Relaxed structures from a DFT study of these cases:
- interstitial O in V (Im-3m)
- a neutral V vacancy in V (Im-3m)
- O trapped at a vacancy in V (Im-3m)
- O migration by the interstitial mechanism in V (Im-3m)

They can include metastable forms, forms that only their symmetry keeps from distorting, and reference structures, such as a clean host or a free molecule. Many lattices were held, and may come from another functional. Learned potentials proposed many of the starting structures, and made any amorphous part.

A supercell (1 O and 108 V atoms), relaxed in r2SCAN:
109
Lattice="8.9551 -8.9551 0 0 8.9551 -8.9551 8.9551 0 8.9551" pbc="T T T"
V 2.98 5.975 -8.953
O 8.954 0 -7.461
V 7.507 1.448 -7.464
V 4.478 4.477 -7.462
V 1.448 7.507 -7.459
V 5.975 2.98 -5.971
V 2.987 5.968 -5.967
V 8.959 -2.992 -5.937
V 5.967 0 -5.938
V 11.948 -0.003 -5.937
V 8.956 2.989 -5.937
V 8.958 -0.002 -5.558
V 4.485 1.485 -4.479
V 1.492 4.479 -4.475
V 4.485 4.47 -4.482
V 7.47 4.471 -4.478
V 4.476 7.463 -4.476
V 7.438 -1.529 -4.391
V 10.488 -1.533 -4.391
V 7.434 1.521 -4.388
V 10.484 1.517 -4.39
V 5.967 -2.981 -2.972
V 2.988 2.982 -2.997
V 5.976 2.98 -2.969
V 11.937 2.989 -2.972
V 2.995 5.96 -2.965
V 5.974 5.967 -2.997
V 8.965 -2.996 -2.941
V 5.967 -0.003 -2.944
V 8.965 -0.009 -2.861
V 11.952 -0.01 -2.94
V 8.959 2.989 -2.944
V 1.517 1.529 -1.577
V 7.427 7.439 -1.577
V 7.463 -4.478 -1.494
V 10.447 -4.486 -1.488
V 4.47 -1.485 -1.49
V 13.442 -1.491 -1.488
V 4.473 1.485 -1.489
V 13.434 1.492 -1.494
V 4.484 4.471 -1.485
V 7.47 4.482 -1.489
V 10.44 4.486 -1.49
V 7.453 -1.51 -1.437
V 10.471 -1.516 -1.432
V 7.454 1.501 -1.435
V 10.465 1.502 -1.436
V 8.951 -5.962 -0.031
V 5.965 -2.989 0.013
V 8.959 -3.014 0.027
V 11.95 -2.995 0.016
V 2.988 0.001 -0.03
V 5.945 -0.001 0.026
V 8.958 -0.003 0.021
V 11.969 -0.004 0.027
V 14.918 0.004 -0.031
V 2.983 2.981 0.001
V 5.966 2.989 0.012
V 8.956 3.011 0.026
V 11.944 2.99 0.013
V 5.974 5.972 0.001
V 8.954 5.967 -0.03
V 10.4 -7.51 1.494
V 7.459 -4.508 1.492
V 10.453 -4.509 1.493
V 13.432 -4.477 1.493
V 4.447 -1.496 1.495
V 7.456 -1.499 1.493
V 10.456 -1.5 1.497
V 13.465 -1.498 1.493
V 16.465 -1.445 1.494
V 4.446 1.498 1.494
V 7.454 1.502 1.49
V 10.454 1.5 1.493
V 13.463 1.496 1.492
V 7.457 4.51 1.494
V 10.451 4.508 1.495
V 11.936 -5.972 2.986
V 14.915 -5.96 2.97
V 5.967 -2.99 2.973
V 8.954 -3.009 2.962
V 11.943 -2.988 2.975
V 14.927 -2.981 2.986
V 5.941 0.004 2.96
V 8.952 0.003 2.967
V 11.964 0.001 2.961
V 8.951 3.014 2.96
V 11.945 2.988 2.973
V 7.445 -1.501 4.424
V 10.456 -1.5 4.424
V 7.439 1.516 4.418
V 10.456 1.511 4.424
V 13.424 -7.464 4.475
V 10.44 -4.481 4.476
V 13.426 -4.471 4.471
V 16.419 -4.468 4.475
V 13.437 -1.484 4.475
V 8.945 0.01 5.85
V 8.952 -2.988 5.931
V 5.958 0.01 5.928
V 11.943 0.004 5.931
V 8.945 2.997 5.928
V 14.916 -5.96 5.951
V 11.934 -2.979 5.956
V 16.378 -7.422 7.378
V 10.476 -1.52 7.377
V 13.426 -4.471 7.467
V 8.951 0.005 8.547
V 14.924 -5.969 8.953

A supercell (1 O and 107 V atoms), relaxed in r2SCAN:
108
Lattice="8.9551 -8.9551 0 0 8.9551 -8.9551 8.9551 0 8.9551" pbc="T T T"
V 7.486 1.396 -7.564
V 4.484 4.482 -7.46
V 1.47 7.513 -7.511
V 2.993 2.988 -5.959
V 5.994 2.982 -5.967
V 0.037 5.997 -5.995
V 3.006 5.974 -5.973
V 8.949 0.001 -5.911
V 7.465 -1.507 -4.504
V 10.467 -1.501 -4.499
V 4.486 1.486 -4.466
V 7.463 1.504 -4.503
V 10.462 1.504 -4.505
V 1.53 4.469 -4.468
V 4.513 4.47 -4.469
V 7.493 4.477 -4.476
V 4.484 7.461 -4.481
V 5.992 -2.989 -2.99
V 8.967 -2.991 -2.986
V 2.967 -0.004 -2.952
V 5.979 -0.002 -2.996
V 8.94 0.001 -3.01
V 11.9 0.008 -3.01
V 14.902 0.005 -2.988
V 0.029 2.954 -2.953
V 3.013 2.963 -2.962
V 5.992 2.985 -2.983
V 8.96 2.994 -2.993
V 2.993 5.96 -2.987
V 5.994 5.968 -2.98
V 7.462 -4.504 -1.505
V 10.465 -4.505 -1.493
V 4.485 -1.505 -1.5
V 7.458 -1.491 -1.495
V 10.404 -1.502 -1.503
V 13.366 -1.526 -1.534
V 4.489 1.496 -1.495
V 7.461 1.492 -1.492
V 10.397 1.514 -1.512
V 13.364 1.541 -1.539
V 4.486 4.467 -1.485
V 7.463 4.504 -1.503
V 10.462 4.506 -1.503
V 1.464 1.436 -1.434
V 7.486 7.566 -1.394
V 8.95 -5.911 0.003
V 2.973 -2.96 0.005
V 5.978 -2.996 0.004
V 8.935 -3.006 -0.001
V 11.904 -3.003 0
V 14.905 -2.982 0.002
V 3.079 -0.005 0.005
V 5.974 -0.003 0.004
V 8.93 0.004 -0.003
V 11.836 0.01 -0.008
V 14.504 0.004 -0.002
O 16.456 0.004 -0.002
V 2.968 2.953 0.005
V 5.979 2.997 0.003
V 8.94 3.011 0
V 11.901 3.011 -0.007
V 14.902 2.99 -0.004
V 8.949 5.913 0
V 10.421 -7.529 1.439
V 16.452 -1.391 1.393
V 7.459 -4.503 1.508
V 10.46 -4.496 1.497
V 13.438 -4.482 1.492
V 4.486 -1.508 1.509
V 7.461 -1.495 1.496
V 10.399 -1.497 1.499
V 13.362 -1.527 1.528
V 4.486 1.501 1.506
V 7.458 1.496 1.492
V 10.403 1.504 1.503
V 13.366 1.536 1.527
V 7.465 4.505 1.508
V 10.468 4.5 1.502
V 8.983 -5.998 2.953
V 11.956 -5.976 2.97
V 5.989 -2.991 2.992
V 8.961 -2.988 2.989
V 11.944 -2.988 2.988
V 14.951 -2.98 2.981
V 2.974 -0.005 2.961
V 5.978 -0.003 2.997
V 8.934 0.002 3.007
V 11.903 0.001 3.005
V 14.905 -0.001 2.983
V 5.992 2.991 2.99
V 8.967 2.987 2.992
V 13.434 -7.458 4.465
V 10.474 -4.471 4.472
V 13.464 -4.47 4.471
V 16.456 -4.476 4.477
V 7.459 -1.506 4.505
V 10.46 -1.496 4.497
V 13.438 -1.491 4.483
V 7.462 1.506 4.505
V 10.465 1.494 4.506
V 8.95 -0.001 5.912
V 11.941 -5.953 5.954
V 14.946 -5.966 5.967
V 8.983 -2.952 5.999
V 11.956 -2.97 5.977
V 13.434 -4.464 7.459
V 10.421 -1.438 7.53
V 16.44 -7.556 7.557
